Relaxed surfaces of Hf4BN2 (R-3m)

Miller indices refer to the conventional cell with roughly a = 3.2 Å, c = 65.7 Å. A slab's termination, or an adsorbate's site, needn't be the most stable one. Unless it was free, the lattice is the bulk crystal's, which may come from another functional.

A (0 1 -1 20) slab (10 B, 40 Hf and 20 N atoms), relaxed in r2SCAN:
70
Lattice="3.2047 0 0 0 28.43 0 0 0 24.9658" pbc="T T F"
N 1.602 6.733 7.613
Hf 0 5.145 7.695
Hf 0 8.228 7.81
Hf 1.602 18.727 7.971
N 0 20.18 7.975
B 1.602 24.303 8.205
Hf 1.602 21.8 8.394
B 0 23.633 8.6
Hf 0 26.095 8.555
N 1.602 27.748 8.572
Hf 1.602 11.011 8.709
N 0 12.582 8.736
Hf 0 0.772 8.76
Hf 1.602 14.097 8.953
Hf 1.602 3.398 9.732
N 0 4.984 9.815
Hf 1.602 6.574 9.936
Hf 0 16.726 9.907
N 1.602 18.324 10.018
B 0 22.473 10.167
Hf 0 19.981 10.347
Hf 1.602 24.302 10.633
N 0 25.922 10.746
Hf 0 9.17 10.759
B 1.602 21.808 10.786
N 1.602 10.76 10.891
Hf 1.602 27.495 10.9
Hf 0 12.357 11.068
Hf 0 1.61 11.792
Hf 1.602 14.897 11.947
N 1.602 3.192 11.953
Hf 0 4.777 12.036
N 0 16.471 12.084
B 1.602 20.634 12.167
Hf 1.602 18.117 12.298
Hf 0 22.487 12.668
B 0 19.97 12.798
Hf 1.602 7.397 12.93
N 1.602 24.134 12.881
N 0 8.982 13.013
Hf 0 25.707 13.019
Hf 1.602 10.564 13.174
Hf 1.602 28.247 13.898
N 0 1.415 14.075
Hf 0 13.11 14.066
Hf 1.602 3.004 14.207
N 1.602 14.683 14.22
B 0 18.796 14.18
Hf 0 16.302 14.333
Hf 1.602 20.624 14.618
B 1.602 18.131 14.798
N 0 22.281 14.948
Hf 0 5.6 15.03
Hf 1.602 23.878 15.058
N 1.602 7.19 15.151
Hf 0 8.776 15.234
Hf 0 26.508 16.013
Hf 1.602 11.403 16.206
N 1.602 28.022 16.23
Hf 0 1.163 16.257
N 0 12.856 16.394
Hf 1.602 14.51 16.41
B 1.602 16.971 16.365
Hf 0 18.805 16.571
B 0 16.301 16.76
N 1.602 20.424 16.991
Hf 0 21.877 16.995
Hf 1.602 3.947 17.156
Hf 1.602 7.029 17.271
N 0 5.442 17.353

A (0 1 -1 11) slab (10 B, 40 Hf and 20 N atoms), relaxed in r2SCAN with the first 26 atoms held:
70
Lattice="3.2047 0 0 1.6023 23.864 0 0 0 27.4262" pbc="T T F"
Hf 1.602 11.208 11.468
B 3.205 9.305 11.594
B 1.602 8.836 12.395
Hf 3.205 6.933 12.521
Hf 1.602 1.042 12.812
N 1.602 5.295 12.772
Hf 3.205 3.778 13.079
Hf 1.602 19.037 13.113
N 1.602 23.35 13.101
Hf 3.205 13.18 13.42
N 3.205 17.471 13.398
Hf 3.205 21.785 13.386
N 1.602 11.662 13.728
Hf 1.602 15.916 13.687
Hf 3.205 10.025 13.978
B 1.602 8.122 14.104
B 3.205 7.653 14.906
Hf 1.602 5.749 15.031
N 3.205 4.112 15.282
Hf 1.602 23.722 15.322
Hf 1.602 2.594 15.589
Hf 3.205 17.853 15.624
N 3.205 22.167 15.612
Hf 1.602 11.996 15.931
N 1.602 16.288 15.908
Hf 1.602 20.601 15.896
N 1.602 7.708 7.707
Hf 3.205 9.255 7.66
Hf 1.602 3.4 7.884
N 3.205 1.893 8.035
Hf 3.205 6.249 8.076
Hf 1.602 21.378 8.187
N 3.205 19.881 8.33
Hf 1.602 0.367 8.4
Hf 3.205 15.472 8.479
N 1.602 13.987 8.657
Hf 1.602 18.345 8.703
Hf 3.205 12.406 9.036
B 1.602 10.48 9.125
B 3.205 10.033 9.921
Hf 1.602 8.144 10.054
Hf 3.205 2.265 10.329
N 3.205 6.493 10.256
Hf 1.602 4.948 10.529
N 1.602 0.673 10.579
Hf 3.205 20.249 10.635
Hf 1.602 22.969 10.842
Hf 1.602 14.389 10.938
N 1.602 18.659 10.882
Hf 3.205 17.089 11.135
N 3.205 12.828 11.177
N 3.205 10.47 16.23
Hf 3.205 14.687 16.156
Hf 1.602 8.843 16.436
B 3.205 6.943 16.586
B 1.602 6.512 17.4
Hf 3.205 4.527 17.553
N 1.602 2.881 17.807
Hf 3.205 22.471 17.8
Hf 3.205 1.452 18.017
Hf 1.602 16.6 18.08
N 1.602 20.943 18.189
Hf 3.205 19.445 18.315
Hf 3.205 10.771 18.413
N 3.205 15.082 18.448
Hf 1.602 13.581 18.606
Hf 3.205 7.787 18.85
N 1.602 9.363 18.806
B 1.602 5.826 19.161
B 3.205 5.628 19.611

A (0001) slab (2 B, 8 Hf and 4 N atoms), relaxed in r2SCAN:
14
Lattice="3.2047 0 0 -1.6023 2.7753 0 0 0 33.9839" pbc="T T F"
Hf 0 0 7.547
N 1.602 0.925 8.805
Hf 0 1.85 10.077
Hf 0 0 12.677
N 1.602 0.925 13.904
Hf 0 1.85 15.285
B 0 0 16.956
B 1.602 0.925 17.028
Hf 0 1.85 18.699
N 0 0 20.079
Hf 1.602 0.925 21.307
Hf 0 1.85 23.907
N 0 0 25.179
Hf 1.602 0.925 26.437

A (01-18) slab (8 B, 32 Hf and 16 N atoms), relaxed in r2SCAN:
56
Lattice="3.2047 0 0 0 22.819 0 0 0 26.6099" pbc="T T F"
Hf 0 13.987 7.741
N 1.602 12.407 7.884
Hf 0 11.028 8.427
Hf 1.602 8.144 8.536
N 0 6.681 8.846
B 1.602 15.174 9.023
Hf 1.602 5.205 9.391
Hf 0 2.369 9.473
N 1.602 0.901 9.791
B 0 14.991 9.841
Hf 1.602 13.06 10.207
Hf 0 22.251 10.329
Hf 1.602 19.383 10.427
N 0 11.473 10.575
N 0 17.992 10.782
Hf 1.602 9.981 10.993
Hf 0 7.304 11.102
Hf 1.602 16.381 11.2
N 1.602 5.754 11.522
B 0 14.458 11.596
Hf 1.602 1.523 12.044
Hf 0 4.235 11.951
B 1.602 14.085 12.426
N 0 22.792 12.461
Hf 0 12.177 12.767
Hf 1.602 21.256 12.884
Hf 0 18.528 12.997
N 1.602 10.598 13.189
N 1.602 17.038 13.421
Hf 0 9.107 13.613
Hf 1.602 6.38 13.726
Hf 0 15.458 13.843
N 0 4.844 14.149
B 1.602 13.55 14.184
Hf 1.602 3.294 14.566
Hf 0 0.581 14.659
B 0 13.177 15.014
N 1.602 21.882 15.088
Hf 1.602 11.254 15.41
Hf 0 20.332 15.508
Hf 1.602 17.654 15.617
N 0 9.644 15.828
N 0 16.163 16.035
Hf 1.602 8.253 16.183
Hf 0 5.385 16.281
Hf 1.602 14.576 16.403
N 1.602 3.915 16.819
B 0 12.644 16.769
Hf 0 2.447 17.137
Hf 1.602 22.431 17.219
B 1.602 12.462 17.587
N 0 20.954 17.764
Hf 1.602 19.491 18.074
Hf 0 16.608 18.183
N 1.602 15.229 18.726
Hf 0 13.649 18.869

A (0 1 -1 32) slab (14 B, 56 Hf and 28 N atoms), relaxed in r2SCAN:
98
Lattice="3.2047 0 0 0 36.6375 0 0 0 29.7942" pbc="T T F"
Hf 0 7.597 7.321
N 1.602 9.11 7.712
Hf 0 10.485 8.348
Hf 1.602 5.25 8.694
Hf 0 15.074 8.673
N 1.602 16.48 9.056
N 0 6.703 9.268
Hf 1.602 8.188 9.873
Hf 0 17.935 9.882
Hf 1.602 12.697 9.992
Hf 0 2.859 10.198
B 0 20.41 10.332
B 1.602 19.664 10.533
N 0 14.176 10.566
N 1.602 4.307 10.755
Hf 1.602 22.054 11.149
Hf 0 5.799 11.303
Hf 1.602 15.675 11.298
Hf 0 10.383 11.442
N 0 23.653 11.566
Hf 1.602 0.491 11.754
B 1.602 18.129 11.763
N 1.602 11.832 12.036
Hf 1.602 25.017 12.091
Hf 1.602 28.885 12.06
N 0 30.486 12.121
B 0 17.322 12.198
N 0 1.973 12.284
Hf 1.602 31.956 12.397
Hf 0 13.344 12.696
Hf 0 19.781 12.676
Hf 1.602 3.46 12.841
Hf 1.602 8.041 12.964
B 0 15.815 13.248
N 1.602 21.338 13.214
N 0 9.498 13.497
Hf 0 34.729 13.476
B 1.602 15.002 13.671
Hf 0 22.852 13.756
Hf 0 27.059 13.846
N 1.602 36.323 13.761
Hf 1.602 11.009 14.168
Hf 1.602 17.496 14.158
N 1.602 28.612 14.19
Hf 0 1.207 14.384
Hf 0 5.672 14.501
Hf 0 30.151 14.461
B 1.602 13.498 14.695
N 0 19.043 14.805
N 1.602 7.139 14.99
B 0 12.685 15.099
Hf 1.602 20.511 15.293
Hf 1.602 32.669 15.333
Hf 1.602 24.975 15.41
Hf 0 8.686 15.636
Hf 0 15.174 15.626
N 0 34.208 15.604
Hf 1.602 35.761 15.948
Hf 1.602 3.331 16.038
N 0 26.497 16.033
B 0 11.18 16.123
N 1.602 16.685 16.297
Hf 1.602 28.091 16.318
B 1.602 10.367 16.547
N 0 4.845 16.581
Hf 0 18.141 16.83
Hf 0 22.723 16.953
Hf 1.602 6.401 17.118
Hf 1.602 12.839 17.098
Hf 0 30.864 17.397
N 1.602 24.21 17.51
B 1.602 8.86 17.596
Hf 0 1.166 17.703
N 1.602 32.334 17.674
Hf 0 33.935 17.734
N 0 14.35 17.758
B 0 8.054 18.031
Hf 0 25.692 18.04
N 1.602 2.53 18.229
Hf 1.602 15.8 18.352
Hf 0 10.507 18.496
Hf 1.602 20.384 18.491
Hf 0 4.128 18.645
N 0 21.875 19.039
N 1.602 12.006 19.228
B 0 6.518 19.261
B 1.602 5.773 19.462
Hf 1.602 23.323 19.596
Hf 0 13.486 19.802
Hf 1.602 8.247 19.913
Hf 0 17.994 19.921
N 1.602 19.479 20.527
N 0 9.703 20.738
Hf 1.602 11.108 21.122
Hf 0 20.932 21.1
Hf 1.602 15.698 21.446
N 0 17.072 22.083
Hf 1.602 18.585 22.473

A (0 1 -1 20) slab (10 B, 40 Hf and 20 N atoms), relaxed in r2SCAN:
70
Lattice="3.2047 0 0 0 28.43 0 0 0 26.6523" pbc="T T F"
N 1.602 10.785 7.61
Hf 0 9.208 7.654
Hf 0 12.262 7.841
Hf 1.602 15.041 8.758
N 0 16.503 8.806
B 1.602 20.634 8.967
Hf 1.602 18.121 9.203
Hf 0 22.438 9.305
N 1.602 24.103 9.315
B 0 19.966 9.356
Hf 0 25.552 9.531
Hf 1.602 7.344 9.635
N 0 8.918 9.781
Hf 1.602 10.516 9.925
N 0 1.477 10.538
Hf 1.602 28.336 10.471
Hf 1.602 2.983 10.776
Hf 0 13.102 10.774
N 1.602 14.688 10.907
B 0 18.825 10.965
Hf 0 16.327 11.18
Hf 1.602 20.662 11.396
N 0 22.288 11.485
B 1.602 18.165 11.594
Hf 1.602 23.851 11.619
Hf 0 5.578 11.811
N 1.602 7.123 11.889
Hf 0 8.698 11.996
Hf 0 26.448 12.476
N 1.602 28.05 12.632
Hf 0 1.224 12.867
Hf 1.602 11.307 12.915
N 0 12.865 13.001
B 1.602 17.024 13.018
Hf 1.602 14.501 13.194
Hf 0 18.879 13.459
B 0 16.356 13.634
N 1.602 20.515 13.651
Hf 0 22.073 13.738
Hf 1.602 3.726 13.785
N 0 5.33 14.021
Hf 1.602 6.932 14.176
Hf 1.602 24.681 14.656
N 0 26.257 14.764
Hf 1.602 27.802 14.841
Hf 0 9.529 15.033
B 0 15.215 15.058
N 1.602 11.091 15.167
Hf 0 12.718 15.257
Hf 1.602 17.053 15.473
B 1.602 14.555 15.687
N 0 18.692 15.745
Hf 0 1.966 15.876
Hf 1.602 20.278 15.878
N 1.602 3.473 16.114
Hf 0 5.043 16.181
Hf 0 22.863 16.727
N 1.602 24.461 16.871
Hf 0 26.036 17.018
Hf 1.602 7.828 17.121
N 0 9.276 17.337
Hf 1.602 10.942 17.348
B 1.602 13.414 17.296
Hf 0 15.258 17.45
B 0 12.746 17.685
N 1.602 16.876 17.846
Hf 0 18.339 17.894
Hf 1.602 21.117 18.812
N 0 22.595 19.042
Hf 1.602 24.172 18.998

A (0 1 -1 11) slab (10 B, 40 Hf and 20 N atoms), relaxed in r2SCAN:
70
Lattice="3.2047 0 0 1.6023 23.864 0 0 0 27.8244" pbc="T T F"
Hf 1.603 23.493 7.583
N 3.206 22.097 7.682
Hf 3.206 17.776 7.974
N 1.603 16.33 8.158
Hf 1.603 20.585 8.168
Hf 3.205 14.744 8.576
B 1.603 12.929 8.711
B 3.205 12.388 9.266
N 3.205 8.923 9.588
Hf 1.603 10.575 9.567
Hf 3.206 4.615 9.71
N 1.603 3.146 9.893
Hf 1.602 7.499 9.911
Hf 3.206 22.578 10.017
Hf 3.205 1.544 10.123
N 1.603 20.988 10.355
Hf 1.603 16.726 10.451
Hf 3.205 19.424 10.626
N 3.205 15.171 10.723
Hf 1.603 13.586 11.046
B 3.205 11.707 11.094
Hf 3.205 9.351 11.931
B 1.603 11.229 11.868
Hf 1.603 3.426 12.142
N 1.602 7.701 12.079
Hf 3.204 6.127 12.342
N 3.205 1.844 12.368
Hf 1.604 21.383 12.559
Hf 1.602 0.308 12.693
N 3.205 19.84 12.88
Hf 3.206 15.549 12.955
Hf 1.602 18.287 13.179
N 1.603 14.027 13.262
B 1.602 10.497 13.53
Hf 3.205 12.401 13.494
Hf 1.602 8.107 14.33
B 3.205 10.011 14.294
Hf 3.205 2.221 14.645
N 3.204 6.481 14.563
N 1.602 0.668 14.944
Hf 1.601 4.959 14.869
Hf 3.205 20.2 15.131
Hf 1.601 22.989 15.265
Hf 1.603 14.381 15.483
N 1.602 18.664 15.457
N 3.205 12.807 15.745
Hf 3.204 17.082 15.682
Hf 1.602 11.157 15.893
B 3.204 9.279 15.956
B 1.602 8.801 16.73
Hf 3.204 6.923 16.778
N 1.602 5.337 17.101
Hf 1.602 1.084 17.198
Hf 3.204 3.782 17.374
N 1.601 23.384 17.469
Hf 1.602 18.964 17.701
Hf 3.204 21.794 17.807
Hf 3.205 13.009 17.913
N 3.204 17.362 17.931
Hf 1.601 15.893 18.114
N 1.602 11.585 18.236
Hf 3.204 9.933 18.257
B 1.602 8.12 18.558
B 3.204 7.579 19.113
Hf 1.602 5.764 19.248
N 3.204 4.178 19.666
Hf 1.601 23.787 19.656
Hf 1.601 2.732 19.85
N 3.204 22.275 20.142
Hf 1.601 20.879 20.241

A (0 1 -1 23) slab (12 B, 48 Hf and 24 N atoms), relaxed in r2SCAN:
84
Lattice="3.2047 0 0 1.6023 30.3096 0 0 0 26.343" pbc="T T F"
Hf 3.205 12.434 7.619
N 1.602 13.884 7.702
Hf 3.205 4.676 7.934
N 1.602 6.262 7.985
B 3.205 17.998 8.134
Hf 3.205 15.478 8.21
Hf 3.205 7.753 8.297
Hf 1.602 27.43 8.298
N 3.205 29.019 8.348
B 1.602 17.306 8.474
Hf 1.602 19.774 8.593
Hf 3.205 0.186 8.658
N 3.205 21.443 8.715
Hf 1.602 22.878 9.008
Hf 1.602 10.349 9.415
N 3.205 11.908 9.652
Hf 1.602 2.757 9.822
N 3.205 4.327 10.035
B 1.602 16.048 10.018
Hf 1.602 13.548 10.064
Hf 3.205 25.487 10.167
Hf 1.602 5.898 10.29
N 1.602 27.065 10.388
B 3.205 15.351 10.609
Hf 3.205 17.855 10.556
Hf 3.205 28.639 10.658
N 1.602 19.477 10.756
Hf 3.205 21.037 11.005
Hf 3.205 8.377 11.335
N 1.602 9.955 11.58
Hf 3.205 0.808 11.746
Hf 3.205 11.569 11.92
B 3.205 14.099 11.94
N 1.602 2.365 12.027
Hf 1.602 23.526 12.076
Hf 3.205 3.954 12.244
N 3.205 25.091 12.368
B 1.602 13.397 12.522
Hf 1.602 15.931 12.497
Hf 1.602 26.676 12.585
N 3.205 17.553 12.805
Hf 1.602 19.084 12.984
Hf 1.602 6.466 13.359
N 3.205 7.996 13.538
Hf 1.602 9.618 13.846
B 1.602 12.152 13.821
Hf 3.205 29.183 13.758
N 3.205 0.459 13.975
Hf 3.205 21.596 14.099
Hf 1.602 2.024 14.267
N 1.602 23.185 14.316
B 3.205 11.45 14.403
Hf 3.205 13.98 14.423
Hf 3.205 24.741 14.597
N 1.602 15.595 14.763
Hf 3.205 17.172 15.008
Hf 3.205 4.513 15.338
N 1.602 6.072 15.587
B 3.205 10.199 15.734
Hf 1.602 27.22 15.685
Hf 3.205 7.695 15.787
N 3.205 28.794 15.955
Hf 1.602 19.652 16.053
Hf 3.205 0.063 16.176
B 1.602 9.502 16.325
Hf 1.602 12.001 16.279
N 3.205 21.222 16.308
Hf 1.602 22.793 16.521
N 3.205 13.642 16.691
Hf 1.602 15.201 16.928
Hf 1.602 2.672 17.335
N 3.205 4.106 17.628
Hf 1.602 5.776 17.75
Hf 3.205 25.364 17.685
B 1.602 8.244 17.869
Hf 3.205 17.796 18.046
N 1.602 26.84 17.995
Hf 3.205 28.43 18.045
Hf 3.205 10.072 18.133
B 3.205 7.551 18.209
N 1.602 19.287 18.358
Hf 3.205 20.873 18.409
N 1.602 11.665 18.641
Hf 3.205 13.115 18.724

A (0 1 -1 29) slab (12 B, 48 Hf and 24 N atoms), relaxed in r2SCAN:
84
Lattice="3.2047 0 0 1.6023 34.4338 0 0 0 27.4712" pbc="T T F"
Hf 3.205 7.899 7.306
N 1.602 9.442 7.609
Hf 3.205 10.839 8.163
Hf 3.205 15.518 8.206
N 1.602 16.936 8.516
Hf 1.602 5.638 8.8
N 3.205 7.121 9.305
Hf 3.205 18.433 9.266
B 3.205 20.927 9.589
Hf 1.602 13.186 9.664
Hf 1.602 8.638 9.816
B 1.602 20.194 9.822
N 3.205 14.689 10.135
Hf 1.602 22.614 10.321
Hf 3.205 3.351 10.458
N 3.205 24.236 10.669
Hf 1.602 16.239 10.793
N 1.602 4.831 10.937
Hf 1.602 29.619 10.939
N 3.205 31.221 10.973
B 1.602 18.717 11.141
Hf 1.602 25.624 11.136
Hf 3.205 10.932 11.25
Hf 1.602 32.699 11.225
Hf 3.205 6.364 11.4
B 3.205 17.934 11.614
N 1.602 12.438 11.73
Hf 3.205 20.42 11.962
Hf 1.602 1.034 12.268
Hf 3.205 13.984 12.318
N 1.602 21.998 12.414
N 3.205 2.637 12.509
B 3.205 16.482 12.73
Hf 3.205 27.807 12.76
Hf 1.602 8.686 12.924
Hf 3.205 23.53 12.885
Hf 1.602 4.179 13.067
N 1.602 29.372 13.061
B 1.602 15.696 13.194
N 3.205 10.177 13.345
Hf 3.205 30.924 13.315
Hf 1.602 18.207 13.564
Hf 1.602 11.739 13.907
N 3.205 19.769 14.126
Hf 1.602 33.456 14.156
B 1.602 14.25 14.278
N 1.602 0.573 14.41
Hf 1.602 25.767 14.404
Hf 1.602 21.259 14.547
Hf 3.205 6.415 14.586
Hf 3.205 2.139 14.712
B 3.205 13.464 14.741
N 3.205 27.309 14.962
N 1.602 7.947 15.057
Hf 3.205 15.961 15.154
Hf 1.602 28.912 15.203
Hf 3.205 9.525 15.51
N 1.602 17.508 15.742
B 3.205 12.012 15.857
Hf 3.205 23.581 16.071
Hf 3.205 19.014 16.222
Hf 3.205 31.68 16.246
Hf 1.602 4.321 16.335
B 1.602 11.229 16.33
Hf 1.602 0.326 16.533
N 1.602 25.115 16.534
N 1.602 33.158 16.498
Hf 1.602 13.707 16.678
N 3.205 5.71 16.802
Hf 3.205 26.594 17.013
Hf 1.602 7.332 17.15
N 3.205 15.257 17.336
B 1.602 9.752 17.649
Hf 1.602 21.308 17.655
Hf 1.602 16.759 17.807
B 3.205 9.018 17.882
Hf 3.205 11.512 18.205
N 3.205 22.825 18.166
Hf 1.602 24.308 18.672
N 1.602 13.009 18.956
Hf 3.205 14.428 19.265
Hf 3.205 19.107 19.308
N 1.602 20.503 19.863
Hf 3.205 22.046 20.165

A (0 1 -1 23) slab (12 B, 48 Hf and 24 N atoms), relaxed in r2SCAN:
84
Lattice="3.2047 0 0 1.6023 30.3096 0 0 0 29.6446" pbc="T T F"
Hf 3.205 8.683 7.626
N 1.602 10.254 7.703
Hf 3.205 11.713 8.052
Hf 1.602 14.386 9.18
N 3.205 15.84 9.334
Hf 1.602 6.69 9.453
N 3.205 8.229 9.725
Hf 1.602 17.416 9.849
B 1.602 19.943 9.788
Hf 1.602 9.82 9.993
B 3.205 19.245 10.131
Hf 3.205 21.713 10.248
N 1.602 23.374 10.376
Hf 3.205 24.805 10.686
Hf 3.205 12.323 11.036
N 1.602 13.873 11.307
Hf 3.205 4.664 11.438
N 1.602 6.214 11.679
Hf 3.205 15.494 11.696
B 3.205 17.994 11.651
Hf 1.602 27.503 11.813
Hf 3.205 7.784 11.901
N 3.205 29.069 11.977
B 1.602 17.292 12.24
Hf 1.602 19.795 12.207
Hf 3.205 0.241 12.309
N 3.205 21.414 12.413
Hf 1.602 22.971 12.657
Hf 1.602 10.371 13.033
N 3.205 11.902 13.247
Hf 1.602 2.765 13.508
Hf 1.602 13.518 13.579
B 1.602 16.049 13.587
N 3.205 4.309 13.669
Hf 3.205 25.49 13.69
Hf 1.602 5.863 13.905
N 1.602 27.076 13.953
Hf 3.205 17.877 14.133
B 3.205 15.344 14.161
Hf 3.205 28.659 14.286
N 1.602 19.513 14.441
Hf 3.205 21.061 14.635
Hf 3.205 8.385 15.01
N 1.602 9.933 15.204
Hf 3.205 0.787 15.359
Hf 3.205 11.569 15.512
B 3.205 14.102 15.483
N 1.602 2.37 15.691
Hf 1.602 23.584 15.74
Hf 3.205 3.956 15.955
N 3.205 25.138 15.976
B 1.602 13.398 16.058
Hf 1.602 15.928 16.066
Hf 1.602 26.682 16.136
N 3.205 17.544 16.397
Hf 1.602 19.075 16.612
Hf 1.602 6.475 16.988
N 3.205 8.032 17.232
Hf 3.205 29.205 17.335
Hf 1.602 9.651 17.438
B 1.602 12.154 17.404
N 3.205 0.377 17.667
Hf 3.205 21.662 17.743
Hf 1.602 1.943 17.832
Hf 3.205 13.953 17.949
B 3.205 11.452 17.994
N 1.602 23.232 17.965
Hf 3.205 24.782 18.206
N 1.602 15.573 18.337
Hf 3.205 17.123 18.609
Hf 3.205 4.641 18.959
N 1.602 6.072 19.269
Hf 3.205 7.733 19.396
B 3.205 10.201 19.514
Hf 1.602 19.626 19.652
Hf 1.602 12.031 19.796
B 1.602 9.503 19.857
N 3.205 21.217 19.919
Hf 1.602 22.756 20.192
N 3.205 13.607 20.311
Hf 1.602 15.06 20.464
Hf 3.205 17.734 21.592
N 1.602 19.192 21.941
Hf 3.205 20.763 22.019

A (0 1 -1 26) slab (12 B, 48 Hf and 24 N atoms), relaxed in r2SCAN:
84
Lattice="3.2047 0 0 0 32.3184 0 0 0 26.6572" pbc="T T F"
Hf 0 8.174 7.519
N 1.602 9.739 7.692
Hf 0 15.857 7.769
N 1.602 17.296 7.957
Hf 0 11.182 8.122
Hf 0 18.85 8.578
B 0 21.363 8.688
B 1.602 20.649 8.981
Hf 1.602 6.051 9.201
Hf 1.602 23.101 9.272
Hf 1.602 13.66 9.419
Hf 1.602 30.577 9.421
N 0 24.75 9.505
N 0 32.168 9.516
N 0 7.578 9.583
N 0 15.196 9.762
Hf 1.602 1.315 9.871
Hf 1.602 26.164 9.89
Hf 1.602 9.134 9.956
Hf 1.602 16.793 10.286
B 1.602 19.29 10.422
B 0 18.552 10.96
Hf 0 3.94 11.099
Hf 0 21.053 11.096
Hf 0 11.551 11.188
Hf 0 28.62 11.23
N 1.602 5.459 11.395
N 1.602 22.657 11.412
N 1.602 13.095 11.543
N 1.602 30.17 11.522
Hf 0 7.03 11.737
Hf 0 24.192 11.762
Hf 0 31.72 11.809
Hf 0 14.684 11.998
B 0 17.207 12.197
B 1.602 16.464 12.726
Hf 1.602 1.873 12.934
Hf 1.602 18.994 12.884
Hf 1.602 9.468 13.045
Hf 1.602 26.58 13.024
N 0 3.455 13.251
N 0 10.996 13.346
N 0 20.592 13.311
N 0 28.134 13.407
Hf 1.602 5.008 13.633
Hf 1.602 22.12 13.612
Hf 1.602 29.715 13.723
Hf 1.602 12.594 13.773
B 1.602 15.124 13.931
B 0 14.381 14.46
Hf 0 16.904 14.659
Hf 0 32.186 14.848
Hf 0 7.396 14.895
Hf 0 24.558 14.92
N 1.602 1.418 15.135
N 1.602 18.493 15.114
N 1.602 8.932 15.245
N 1.602 26.129 15.263
Hf 0 2.968 15.428
Hf 0 20.037 15.469
Hf 0 10.536 15.561
Hf 0 27.648 15.559
B 0 13.037 15.697
B 1.602 12.298 16.235
Hf 1.602 14.795 16.371
Hf 1.602 22.454 16.701
Hf 1.602 5.424 16.768
Hf 1.602 30.273 16.786
N 0 16.392 16.895
N 0 24.01 17.075
N 0 31.739 17.141
Hf 1.602 1.011 17.236
N 0 6.838 17.152
Hf 1.602 17.928 17.239
Hf 1.602 8.487 17.385
Hf 1.602 25.537 17.457
B 1.602 10.939 17.676
B 0 10.225 17.969
Hf 0 12.738 18.079
Hf 0 20.406 18.535
N 1.602 14.292 18.701
Hf 0 15.731 18.888
N 1.602 21.85 18.965
Hf 0 23.414 19.138

A (0 1 -1 26) slab (12 B, 48 Hf and 24 N atoms), relaxed in r2SCAN:
84
Lattice="3.2047 0 0 0 32.3184 0 0 0 30.3646" pbc="T T F"
Hf 0 8.153 7.638
N 1.602 9.716 7.807
Hf 0 11.15 8.245
Hf 1.602 6.058 9.346
Hf 1.602 13.75 9.535
N 0 7.571 9.704
N 0 15.191 9.777
Hf 1.602 9.137 10.07
Hf 1.602 16.733 10.389
B 1.602 19.262 10.484
B 0 18.545 10.78
Hf 0 20.996 11.056
Hf 0 3.919 11.209
Hf 0 11.572 11.259
N 1.602 22.652 11.281
N 1.602 5.422 11.535
N 1.602 13.104 11.623
Hf 0 24.052 11.665
Hf 0 6.991 11.852
Hf 0 14.7 12.113
B 0 17.198 12.223
B 1.602 16.461 12.768
Hf 1.602 18.963 12.888
Hf 1.602 26.68 12.959
Hf 1.602 1.774 13.112
Hf 1.602 9.497 13.128
N 0 20.571 13.198
N 0 28.245 13.153
N 0 3.349 13.399
N 0 11.014 13.438
Hf 1.602 22.123 13.541
Hf 1.602 29.68 13.631
Hf 1.602 4.89 13.732
Hf 1.602 12.605 13.867
B 1.602 15.13 14.033
B 0 14.392 14.563
Hf 0 16.925 14.69
Hf 0 24.584 14.723
Hf 0 7.387 14.98
Hf 0 32.076 14.953
N 1.602 18.546 15.1
N 1.602 26.121 15.09
N 1.602 1.336 15.275
N 1.602 8.911 15.264
Hf 0 20.07 15.384
Hf 0 27.7 15.411
Hf 0 2.873 15.641
Hf 0 10.532 15.675
B 0 13.065 15.802
B 1.602 12.327 16.332
Hf 1.602 14.852 16.498
Hf 1.602 22.567 16.632
Hf 1.602 30.095 16.734
Hf 1.602 5.334 16.824
N 0 16.443 16.927
N 0 24.108 16.966
N 0 6.886 17.167
Hf 1.602 17.96 17.237
N 0 31.531 17.212
Hf 1.602 25.684 17.253
Hf 1.602 0.777 17.406
Hf 1.602 8.494 17.477
B 1.602 10.996 17.597
B 0 10.259 18.141
Hf 0 12.757 18.251
Hf 0 20.466 18.513
Hf 0 3.405 18.7
N 1.602 14.353 18.741
N 1.602 22.035 18.829
N 1.602 4.805 19.084
Hf 0 15.885 19.106
Hf 0 23.538 19.156
Hf 0 6.461 19.308
B 0 8.912 19.585
B 1.602 8.195 19.88
Hf 1.602 10.724 19.975
Hf 1.602 18.32 20.295
N 0 12.266 20.588
N 0 19.886 20.661
Hf 1.602 13.707 20.83
Hf 1.602 21.399 21.019
Hf 0 16.307 22.12
N 1.602 17.741 22.558
Hf 0 19.304 22.727

A (1 0 -1 13) slab (10 B, 40 Hf and 20 N atoms), relaxed in r2SCAN:
70
Lattice="3.2047 0 0 -1.6023 24.7097 0 0 0 27.3535" pbc="T T F"
N 1.602 10.623 7.694
N 0 4.62 7.786
Hf 1.602 12.509 8.49
Hf 0 6.434 8.616
Hf 0 9.814 8.649
B 0 14.359 8.618
Hf 1.602 0.522 8.719
Hf 1.602 3.781 8.768
Hf 1.602 19.4 8.828
Hf 1.602 22.588 9.135
B 1.602 14.816 9.285
Hf 0 16.713 9.264
N 1.602 5.799 9.918
N 0 11.692 9.911
N 1.602 24.657 10.084
N 0 18.866 10.166
B 1.602 15.738 10.878
Hf 0 1.988 11.04
Hf 1.602 7.88 10.973
Hf 0 13.762 10.969
Hf 0 20.861 11.143
Hf 1.602 11.005 11.339
Hf 0 5.142 11.427
Hf 0 24.007 11.487
Hf 1.602 18.101 11.632
B 0 16.128 11.702
N 0 7.19 12.401
N 1.602 12.975 12.39
N 1.602 1.343 12.509
N 1.602 20.204 12.567
Hf 1.602 15.104 13.341
B 0 17.092 13.265
Hf 0 9.2 13.437
Hf 1.602 3.355 13.521
Hf 1.602 22.211 13.562
Hf 1.602 6.496 13.833
Hf 0 12.349 13.792
Hf 0 0.651 13.916
Hf 0 19.457 14.012
B 1.602 17.469 14.089
N 1.602 8.508 14.844
N 0 14.357 14.786
N 0 2.661 14.952
N 0 21.585 14.964
Hf 0 16.46 15.722
B 1.602 18.433 15.652
Hf 0 4.709 15.926
Hf 1.602 10.554 15.867
Hf 0 23.556 16.015
Hf 1.602 13.7 16.211
Hf 0 7.863 16.314
Hf 1.602 1.971 16.38
Hf 1.602 20.798 16.385
B 0 18.823 16.475
N 1.602 15.695 17.188
N 0 9.904 17.269
N 1.602 4.052 17.435
N 1.602 22.868 17.443
Hf 1.602 17.848 18.09
B 0 19.745 18.068
Hf 0 11.973 18.218
Hf 0 15.161 18.525
Hf 1.602 6.07 18.586
Hf 1.602 9.329 18.634
Hf 0 0.037 18.705
Hf 0 3.418 18.738
B 1.602 20.202 18.736
Hf 0 22.052 18.864
N 0 5.231 19.567
N 0 23.938 19.659
